Relaxed structures: Fm-3m Pt(100) on Pm-3m ErMg(100)

9 cells of Pt(100) on 5 of ErMg(100), with [01-1] along [012]; the film is strained by +0.4% and +0.4% in the plane and −0.6% along its normal. The learned potential PET-MAD placed the film on the substrate, for up to three pairs of terminations. DFT then relaxed up to 6 Å on each side of the interface, with the rest of the substrate held and the rest of the film rigid, and the same atoms of each slab alone.

The interface (Er20Mg20Pt54), relaxed in r2SCAN+rVV10:
94
Lattice="3.7485 7.497 0 -7.497 3.7485 0 0 0 40.32" pbc="T T F"
Mg -1.874 1.875 7.384
Mg -5.623 5.623 7.384
Mg -1.874 5.623 7.384
Mg 1.874 5.623 7.384
Mg -1.874 9.372 7.384
Er -0.002 0 9.369
Er -3.75 3.749 9.369
Er -0.002 3.749 9.369
Er -3.75 7.497 9.369
Er -0.002 7.497 9.369
Mg -1.873 1.874 11.31
Mg -5.621 5.622 11.31
Mg -1.873 5.622 11.31
Mg 1.876 5.622 11.31
Mg -1.873 9.371 11.31
Er 0 0 13.214
Er -3.748 3.748 13.214
Er 0 3.748 13.214
Er -3.748 7.497 13.214
Er 0 7.497 13.214
Mg -1.874 1.874 15.088
Mg -5.623 5.623 15.088
Mg -1.874 5.623 15.088
Mg 1.874 5.623 15.088
Mg -1.874 9.371 15.088
Er -3.742 3.746 16.795
Er -0.006 3.72 16.905
Er -3.69 7.523 16.925
Er -0.008 7.472 16.946
Er 3.701 7.517 16.959
Mg -5.536 5.585 18.692
Mg -1.938 5.502 18.814
Mg 1.874 5.55 18.791
Mg -1.759 9.48 18.799
Mg -2.01 1.99 18.889
Er 0.513 3.36 21.115
Er -3.923 3.999 21.073
Er -0.187 6.955 21.115
Er 3.36 7.645 21.086
Er -3.395 7.875 21.075
Pt -2.434 5.94 22.733
Pt -1.207 2.325 22.893
Pt -6.063 4.794 22.86
Pt -1.167 8.655 22.91
Pt 0.076 4.941 23.147
Pt -4.962 7.242 23.09
Pt 1.449 7.347 23.142
Pt -3.619 9.758 23.122
Pt -3.617 3.513 23.505
Pt -0.452 0.48 25.104
Pt 0.692 2.908 25.08
Pt 1.992 5.426 25.096
Pt -4.287 5.485 25.145
Pt -0.569 6.754 25.091
Pt -2.991 7.877 25.063
Pt -2.957 1.608 25.184
Pt -5.573 2.896 25.171
Pt -1.7 4.246 25.152
Pt -1.125 2.325 27.092
Pt -3.627 3.559 27.06
Pt -6.125 4.812 27.091
Pt 0.125 4.833 27.059
Pt -2.392 6.067 27.088
Pt -4.899 7.319 27.053
Pt 1.384 7.293 27.075
Pt -1.138 8.561 27.092
Pt -3.647 9.793 27.066
Pt -0.508 0.44 28.994
Pt -3.007 1.689 28.994
Pt -5.506 2.939 28.994
Pt 0.742 2.939 28.994
Pt -1.757 4.189 28.994
Pt -4.256 5.438 28.994
Pt 1.991 5.438 28.994
Pt -0.508 6.688 28.994
Pt -3.007 7.937 28.994
Pt -1.131 2.315 30.942
Pt -3.63 3.564 30.942
Pt -6.129 4.814 30.942
Pt 0.118 4.814 30.942
Pt -2.381 6.063 30.942
Pt -4.88 7.313 30.942
Pt 1.368 7.313 30.942
Pt -1.131 8.562 30.942
Pt -3.63 9.812 30.942
Pt -0.506 0.442 32.842
Pt -3.005 1.691 32.842
Pt -5.504 2.941 32.842
Pt 0.743 2.941 32.842
Pt -1.756 4.19 32.842
Pt -4.255 5.44 32.842
Pt 1.993 5.44 32.842
Pt -0.506 6.69 32.842
Pt -3.005 7.939 32.842

The strained slab of Fm-3m Pt(100) alone (Pt54), relaxed in r2SCAN+rVV10:
54
Lattice="3.7485 7.497 0 -7.497 3.7485 0 0 0 23.04" pbc="T T F"
Pt -1.126 2.306 6.713
Pt -3.626 3.555 6.713
Pt -6.124 4.805 6.713
Pt 0.123 4.805 6.713
Pt -2.376 6.054 6.713
Pt -4.875 7.304 6.713
Pt 1.373 7.304 6.713
Pt -1.127 8.553 6.713
Pt -3.625 9.803 6.713
Pt -0.501 0.432 8.627
Pt -3.001 1.681 8.627
Pt -5.5 2.93 8.627
Pt 0.748 2.931 8.627
Pt -1.751 4.18 8.626
Pt -4.25 5.429 8.626
Pt 1.998 5.43 8.627
Pt -0.501 6.679 8.627
Pt -3.001 7.928 8.627
Pt -1.127 2.305 10.562
Pt -3.626 3.554 10.562
Pt -6.125 4.804 10.562
Pt 0.123 4.804 10.562
Pt -2.376 6.053 10.562
Pt -4.875 7.303 10.562
Pt 1.372 7.303 10.562
Pt -1.127 8.553 10.562
Pt -3.626 9.802 10.562
Pt -0.502 0.43 12.492
Pt -3.001 1.68 12.492
Pt -5.501 2.929 12.492
Pt 0.747 2.929 12.492
Pt -1.752 4.179 12.492
Pt -4.251 5.429 12.492
Pt 1.996 5.428 12.492
Pt -0.502 6.678 12.492
Pt -3.001 7.928 12.492
Pt -1.126 2.305 14.439
Pt -3.625 3.555 14.439
Pt -6.124 4.804 14.439
Pt 0.123 4.804 14.439
Pt -2.376 6.054 14.439
Pt -4.875 7.303 14.439
Pt 1.373 7.303 14.439
Pt -1.126 8.553 14.439
Pt -3.625 9.802 14.439
Pt -0.501 0.432 16.339
Pt -3 1.682 16.339
Pt -5.499 2.931 16.339
Pt 0.749 2.931 16.339
Pt -1.75 4.181 16.339
Pt -4.249 5.43 16.339
Pt 1.998 5.43 16.339
Pt -0.501 6.68 16.339
Pt -3 7.929 16.339

The interface (Er20Mg20Pt54), relaxed in r2SCAN+rVV10:
94
Lattice="3.7485 7.497 0 -7.497 3.7485 0 0 0 38.4" pbc="T T F"
Er -0.003 0.002 7.041
Er -3.752 3.751 7.041
Er -0.003 3.751 7.041
Er -3.752 7.499 7.041
Er -0.003 7.499 7.041
Mg -1.875 1.878 8.91
Mg -5.623 5.626 8.91
Mg -1.875 5.626 8.91
Mg 1.873 5.626 8.91
Mg -1.875 9.375 8.91
Er -3.754 3.75 10.837
Er -0.006 3.75 10.837
Er -3.754 7.499 10.837
Er -0.006 7.499 10.837
Er 3.743 7.499 10.837
Mg -1.874 1.874 12.769
Mg -5.623 5.623 12.769
Mg -1.874 5.623 12.769
Mg 1.874 5.623 12.769
Mg -1.874 9.371 12.769
Er 0 0 14.643
Er -3.748 3.748 14.643
Er 0 3.748 14.643
Er -3.748 7.497 14.643
Er 0 7.497 14.643
Mg -1.734 1.755 16.653
Mg -5.759 5.758 16.651
Mg -1.745 5.754 16.651
Mg -2.001 9.226 16.652
Mg 1.861 5.613 16.864
Er -3.758 3.749 17.577
Er -0.397 0.337 19.189
Er 0.392 3.355 19.21
Er -0.392 7.079 19.231
Er -3.41 7.867 19.165
Mg -2.804 2.039 19.845
Mg -5.44 2.771 19.851
Mg -2.069 4.666 19.862
Mg -4.699 5.41 19.869
Mg 1.863 5.604 20.053
Pt -1.065 2.648 21.511
Pt -6.457 4.799 21.505
Pt -0.135 5.199 21.497
Pt -2.675 6.436 21.492
Pt -5.228 7.35 21.492
Pt 1.474 7.606 21.488
Pt -1.078 8.541 21.524
Pt -3.627 9.742 21.483
Pt -3.755 3.722 21.636
Pt 1.869 5.601 23.526
Pt -0.629 0.602 23.631
Pt -3.108 1.841 23.59
Pt -5.644 3.083 23.585
Pt 0.617 3.101 23.628
Pt -1.871 4.375 23.584
Pt -4.399 5.614 23.579
Pt -0.63 6.85 23.631
Pt -3.13 8.097 23.627
Pt -3.756 3.728 25.534
Pt 0.003 4.981 25.544
Pt -5.01 7.483 25.542
Pt 1.25 7.465 25.546
Pt -3.763 9.967 25.544
Pt -1.267 2.486 25.556
Pt -6.243 4.968 25.556
Pt -2.514 6.214 25.556
Pt -1.248 8.735 25.556
Pt -0.631 0.602 27.469
Pt -3.13 1.852 27.469
Pt -5.629 3.101 27.469
Pt 0.619 3.101 27.469
Pt -1.88 4.351 27.469
Pt -4.38 5.6 27.469
Pt 1.868 5.6 27.469
Pt -0.631 6.85 27.469
Pt -3.13 8.099 27.469
Pt -1.254 2.477 29.417
Pt -3.753 3.726 29.417
Pt -6.253 4.976 29.417
Pt -0.005 4.976 29.417
Pt -2.504 6.225 29.417
Pt -5.003 7.475 29.417
Pt 1.244 7.475 29.417
Pt -1.255 8.724 29.417
Pt -3.754 9.974 29.417
Pt -0.629 0.604 31.317
Pt -3.128 1.854 31.317
Pt -5.627 3.103 31.317
Pt 0.62 3.103 31.317
Pt -1.879 4.353 31.317
Pt -4.378 5.602 31.317
Pt 1.87 5.602 31.317
Pt -0.629 6.852 31.317
Pt -3.128 8.101 31.317
